Relaxed structures: P6/mmm YSi2(10-10) on Pm-3n V3Ge(110)

6 cells of YSi2(10-10) on 3 of V3Ge(110), with [1-210] along [1-11]; the film is strained by +0.7% and −2.9% in the plane and +0.7% along its normal. The learned potential PET-MAD placed the film on the substrate, for up to three pairs of terminations. DFT then relaxed up to 6 Å on each side of the interface, with the rest of the substrate held and the rest of the film rigid, and the same atoms of each slab alone.

The interface (24 Ge, 48 Si, 72 V and 24 Y atoms), relaxed in r2SCAN+rVV10:
168
Lattice="4.7298 6.6889 0 -9.4596 6.6889 0 0 0 40.32" pbc="T T F"
Ge -2.365 3.379 6.865
Ge 2.365 3.379 6.865
Ge -4.728 6.644 6.862
Ge 0.001 6.644 6.862
Ge -2.365 10.068 6.865
Ge -4.729 13.333 6.862
V -4.73 4.091 7.54
V 0 4.091 7.54
V -7.094 5.938 7.544
V -2.364 5.938 7.544
V 2.365 5.938 7.544
V -4.73 10.78 7.54
V -1.179 1.668 8.415
V -8.277 8.357 8.416
V -5.909 8.357 8.415
V -3.547 8.357 8.416
V -1.179 8.357 8.415
V 1.182 8.357 8.416
V -2.364 4.26 9.243
V 2.365 4.26 9.243
V -4.729 5.767 9.242
V 0.001 5.767 9.242
V -2.364 10.949 9.243
V -4.729 12.456 9.242
Ge 0 3.33 10.072
Ge -7.095 6.698 10.073
Ge -2.365 6.698 10.073
Ge 2.365 6.698 10.073
Ge -4.73 10.019 10.072
Ge 0 10.019 10.072
V 0.001 0.84 10.882
V -2.364 2.503 10.882
V -4.729 7.529 10.882
V 0.001 7.528 10.882
V -7.094 9.192 10.882
V -2.364 9.192 10.882
V -5.909 5.015 11.726
V -3.548 5.015 11.726
V -1.179 5.015 11.726
V 1.182 5.015 11.726
V -5.909 11.704 11.726
V -3.548 11.704 11.726
V 0 2.508 12.557
V -7.095 7.525 12.557
V -2.365 7.525 12.557
V 2.365 7.525 12.557
V -4.73 9.197 12.557
V 0 9.197 12.557
Ge 0 0 13.393
Ge -2.365 3.345 13.393
Ge 2.365 3.344 13.393
Ge -4.73 6.689 13.393
Ge 0 6.689 13.393
Ge -2.365 10.033 13.393
V -4.731 4.19 14.234
V -0.002 4.18 14.203
V -7.092 5.845 14.235
V -2.366 5.848 14.209
V 2.368 5.855 14.203
V -4.727 10.876 14.209
V -8.268 8.354 15.046
V -3.546 8.361 15.047
V 1.176 8.369 15.046
V -1.181 1.674 15.051
V -5.907 8.352 15.057
V -1.184 8.373 15.057
V -2.379 4.166 15.898
V 2.365 4.2 15.886
V 0.004 5.837 15.886
V -4.74 5.852 15.923
V -2.35 10.873 15.922
V -4.711 12.56 15.899
Ge -0.003 3.346 16.692
Ge -4.725 3.381 16.748
Ge -7.095 6.656 16.749
Ge -2.362 6.654 16.676
Ge 2.372 6.691 16.692
Ge -4.728 10.072 16.675
V 0.009 0.912 17.542
V -2.369 2.437 17.541
V -0.006 7.576 17.496
V -7.085 9.15 17.495
V -4.716 7.576 17.585
V -2.374 9.15 17.586
V 1.185 5.019 18.323
V -1.236 4.965 18.351
V -5.852 11.764 18.35
V -3.553 5.021 18.499
V -3.537 11.706 18.501
V -5.909 5.019 18.594
V -2.428 7.472 19.105
V -4.66 9.255 19.104
V -0.064 9.198 19.25
V 0.024 2.676 19.257
V 2.349 7.363 19.257
V -7.025 7.531 19.25
Si -0.11 6.659 19.743
Si -6.975 10.07 19.742
Si -0.001 0.167 19.875
Si -2.357 3.182 19.873
Si -4.726 6.797 20.045
Si -2.361 9.931 20.045
Si 0.947 8.037 21.29
Si -8.031 8.697 21.291
Y 1.19 5.023 21.835
Y -4.32 4.116 21.87
Y -7.489 5.933 21.873
Y -1.939 7.274 21.978
Y -5.143 9.463 21.976
Y -1.177 1.679 22.179
Si -4.801 6.756 22.915
Si -2.278 9.982 22.915
Si -1.524 4.474 22.967
Si 3.905 5.577 22.966
Si -2.861 2.783 24.162
Si 2.706 3.84 24.158
Si -5.904 5.025 24.189
Si -0.324 6.212 24.157
Si -8.947 7.27 24.161
Si -3.54 8.37 24.188
Y -0.016 3.357 25.387
Y -3.161 5.598 25.36
Y 2.397 6.694 25.387
Y -6.273 7.796 25.41
Y -0.805 8.945 25.409
Y -3.918 11.143 25.36
Si -2.751 2.796 26.478
Si -5.904 5.026 26.478
Si -0.386 6.141 26.478
Si -9.057 7.255 26.478
Si -3.539 8.37 26.478
Si -6.692 10.6 26.478
Si -1.569 4.468 27.661
Si -4.722 6.698 27.661
Si 0.796 7.813 27.661
Si -7.875 8.928 27.661
Si -2.357 10.042 27.661
Si -5.51 12.272 27.661
Y -1.174 1.681 28.782
Y -4.327 3.91 28.782
Y 1.191 5.025 28.782
Y -7.481 6.14 28.782
Y -1.962 7.255 28.782
Y -5.116 9.485 28.782
Si -1.567 4.465 29.987
Si -4.72 6.695 29.987
Si 0.798 7.809 29.987
Si -7.873 8.924 29.987
Si -2.355 10.039 29.987
Si -5.508 12.269 29.987
Si 0.4 0.568 31.187
Si -2.753 2.797 31.187
Si 2.765 3.912 31.187
Si -5.907 5.027 31.187
Si -0.388 6.142 31.187
Si -3.542 8.372 31.187
Y 0.009 3.353 32.389
Y -3.144 5.583 32.389
Y 2.374 6.697 32.389
Y -6.297 7.812 32.389
Y -0.779 8.927 32.389
Y -3.932 11.157 32.389
Si -2.752 2.792 33.472
Si -5.905 5.022 33.472
Si -0.387 6.136 33.472
Si -9.058 7.251 33.472
Si -3.54 8.366 33.472
Si -6.693 10.596 33.472

The strained slab of P6/mmm YSi2(10-10) alone (48 Si and 24 Y atoms), relaxed in r2SCAN+rVV10:
72
Lattice="4.7298 6.6889 0 -9.4596 6.6889 0 0 0 25.92" pbc="T T F"
Si 1.587 2.248 6.627
Si -1.567 4.477 6.627
Si 3.951 5.592 6.627
Si -4.72 6.707 6.627
Si 0.798 7.822 6.627
Si -2.355 10.051 6.627
Y -1.173 1.69 7.744
Y -4.326 3.92 7.744
Y 1.192 5.035 7.744
Y -7.479 6.15 7.744
Y -1.961 7.265 7.744
Y -5.114 9.494 7.744
Si 1.585 2.248 8.899
Si -1.568 4.478 8.899
Si 3.95 5.593 8.899
Si -4.721 6.708 8.899
Si 0.797 7.823 8.899
Si -2.356 10.052 8.899
Si 0.405 0.575 10.073
Si -2.749 2.805 10.073
Si 2.77 3.919 10.073
Si -5.902 5.034 10.073
Si -0.384 6.149 10.073
Si -3.537 8.379 10.073
Y 0.01 3.362 11.272
Y -3.143 5.592 11.272
Y 2.375 6.707 11.272
Y -6.296 7.822 11.272
Y -0.778 8.936 11.272
Y -3.931 11.166 11.272
Si 0.404 0.575 12.369
Si -2.749 2.805 12.369
Si 2.769 3.92 12.369
Si -5.902 5.035 12.369
Si -0.384 6.149 12.369
Si -3.537 8.379 12.369
Si 1.587 2.248 13.552
Si -1.567 4.477 13.552
Si 3.951 5.592 13.552
Si -4.72 6.707 13.552
Si 0.798 7.822 13.552
Si -2.355 10.051 13.552
Y -1.172 1.69 14.673
Y -4.325 3.919 14.673
Y 1.193 5.034 14.673
Y -7.479 6.149 14.673
Y -1.961 7.264 14.673
Y -5.114 9.494 14.673
Si 1.588 2.244 15.878
Si -1.565 4.474 15.878
Si 3.953 5.589 15.878
Si -4.718 6.704 15.878
Si 0.8 7.819 15.878
Si -2.353 10.048 15.878
Si 0.402 0.577 17.078
Si -2.752 2.807 17.078
Si 2.767 3.921 17.078
Si -5.905 5.036 17.078
Si -0.387 6.151 17.078
Si -3.54 8.381 17.078
Y 0.011 3.362 18.279
Y -3.142 5.592 18.279
Y 2.376 6.706 18.279
Y -6.295 7.821 18.279
Y -0.777 8.936 18.279
Y -3.93 11.166 18.279
Si 0.403 0.571 19.363
Si -2.75 2.801 19.363
Si 2.768 3.916 19.363
Si -5.903 5.031 19.363
Si -0.385 6.145 19.363
Si -3.538 8.375 19.363

The interface (24 Ge, 48 Si, 72 V and 24 Y atoms), relaxed in r2SCAN+rVV10:
168
Lattice="4.7298 6.6889 0 -9.4596 6.6889 0 0 0 40.32" pbc="T T F"
Ge -4.729 6.681 6.71
Ge 0.001 6.68 6.71
Ge -4.728 13.369 6.71
V -4.728 4.163 7.515
V 0.002 4.163 7.515
V -7.094 6.06 7.472
V -2.364 6.06 7.472
V 2.366 6.06 7.472
V -4.728 10.852 7.515
V -1.169 1.657 8.356
V 1.167 1.654 8.361
V -5.899 8.346 8.356
V -3.563 8.343 8.361
V -1.169 8.346 8.356
V 1.167 8.343 8.361
V -2.367 4.243 8.958
V 2.363 4.243 8.958
V -2.367 10.932 8.958
V -4.731 5.768 9.099
V -0.001 5.768 9.099
V -4.731 12.456 9.099
Ge -4.731 3.354 9.986
Ge -0.001 3.354 9.986
Ge -7.095 6.678 9.993
Ge -2.365 6.678 9.993
Ge 2.365 6.678 9.993
Ge -4.731 10.043 9.986
V -2.365 2.538 10.733
V -7.095 9.227 10.733
V -2.365 9.227 10.733
V 0 0.855 10.763
V -4.73 7.543 10.763
V 0 7.543 10.763
V -5.908 5.018 11.625
V -3.548 5.018 11.624
V -1.178 5.018 11.625
V 1.181 5.018 11.624
V -5.908 11.707 11.625
V -3.548 11.707 11.624
V 0 2.508 12.439
V -7.095 7.525 12.439
V -2.365 7.525 12.439
V 2.365 7.525 12.439
V -4.73 9.197 12.439
V 0 9.197 12.439
Ge 0 0 13.276
Ge -2.365 3.345 13.276
Ge 2.365 3.344 13.276
Ge -4.73 6.689 13.276
Ge 0 6.689 13.276
Ge -2.365 10.033 13.276
V -4.73 4.181 14.112
V 0 4.181 14.112
V -7.095 5.853 14.112
V -2.365 5.853 14.112
V 2.365 5.853 14.112
V -4.73 10.87 14.112
V -1.176 1.674 14.931
V -8.261 8.354 14.939
V -5.899 8.366 14.949
V -1.192 8.359 14.939
V 1.17 8.371 14.931
V -3.552 8.369 14.958
V -2.388 4.175 15.795
V 2.373 4.185 15.781
V -4.74 5.837 15.807
V -0.014 5.835 15.774
V -2.364 10.893 15.813
V -4.705 12.55 15.806
Ge 0.013 3.329 16.567
Ge -4.733 3.361 16.611
Ge -7.079 6.69 16.628
Ge -2.384 6.669 16.61
Ge 2.367 6.704 16.555
Ge -4.711 10.055 16.634
V 0.009 0.905 17.448
V -2.357 2.439 17.42
V -0.014 7.563 17.419
V -7.068 9.153 17.426
V -4.713 7.57 17.485
V -2.353 9.15 17.468
V -1.176 4.968 18.184
V 1.171 5.045 18.174
V 3.585 5.106 18.187
V -3.58 4.996 18.34
V -5.888 5.043 18.354
V -3.498 11.773 18.365
V -0.088 2.688 19.124
V 2.31 7.335 19.086
V -2.399 7.464 19.125
V -0.083 9.17 19.078
V -7.054 7.518 19.194
V -4.661 9.193 19.159
Ge 2.41 3.433 19.699
Si -0.024 6.723 19.727
Si -0.057 0.166 19.779
Ge -2.519 3.106 19.846
Si -4.751 6.771 19.885
Ge -2.31 9.955 19.942
Si -2.022 5.42 20.426
Si -4.775 11.216 20.438
Si 1.181 1.915 21.08
Y 0.925 4.926 21.894
Y -4.596 3.973 21.951
Y -7.651 6.061 22.137
Y -1.428 1.652 22.22
Y -2.187 7.499 22.173
Y -5.547 9.213 22.239
Si 3.717 5.44 22.617
Si -1.838 4.566 22.724
Si 0.55 7.804 23.038
Si -4.918 6.596 23.127
Si -2.615 10.068 23.213
Si 1.247 2.169 23.382
Si 0.038 0.317 24.345
Si 2.536 3.994 24.329
Si -0.66 6.085 24.316
Si -3.016 2.829 24.363
Si -6.095 4.968 24.383
Si -3.816 8.336 24.408
Y -0.275 3.3 25.613
Y -3.399 5.545 25.572
Y 2.073 6.663 25.574
Y -6.581 7.724 25.587
Y -1.046 8.894 25.567
Y -4.201 11.077 25.593
Si 0.125 0.507 26.688
Si -3.028 2.736 26.688
Si 2.49 3.851 26.688
Si -6.181 4.966 26.688
Si -0.663 6.081 26.688
Si -3.816 8.31 26.688
Si 1.308 2.179 27.87
Si -1.845 4.409 27.87
Si 3.673 5.523 27.87
Si -4.999 6.638 27.87
Si 0.519 7.753 27.87
Si -2.634 9.983 27.87
Y -1.451 1.621 28.992
Y -4.604 3.851 28.992
Y 0.914 4.966 28.992
Y -7.758 6.08 28.992
Y -2.239 7.195 28.992
Y -5.393 9.425 28.992
Si 1.309 2.176 30.196
Si -1.844 4.405 30.196
Si 3.674 5.52 30.196
Si -4.997 6.635 30.196
Si 0.521 7.75 30.196
Si -2.632 9.979 30.196
Si 0.123 0.508 31.396
Si -3.03 2.738 31.396
Si 2.488 3.853 31.396
Si -6.183 4.967 31.396
Si -0.665 6.082 31.396
Si -3.819 8.312 31.396
Y -0.268 3.293 32.598
Y -3.421 5.523 32.598
Y 2.097 6.638 32.598
Y -6.574 7.752 32.598
Y -1.056 8.867 32.598
Y -4.209 11.097 32.598
Si 0.125 0.502 33.681
Si -3.029 2.732 33.681
Si 2.49 3.847 33.681
Si -6.182 4.962 33.681
Si -0.664 6.077 33.681
Si -3.817 8.306 33.681
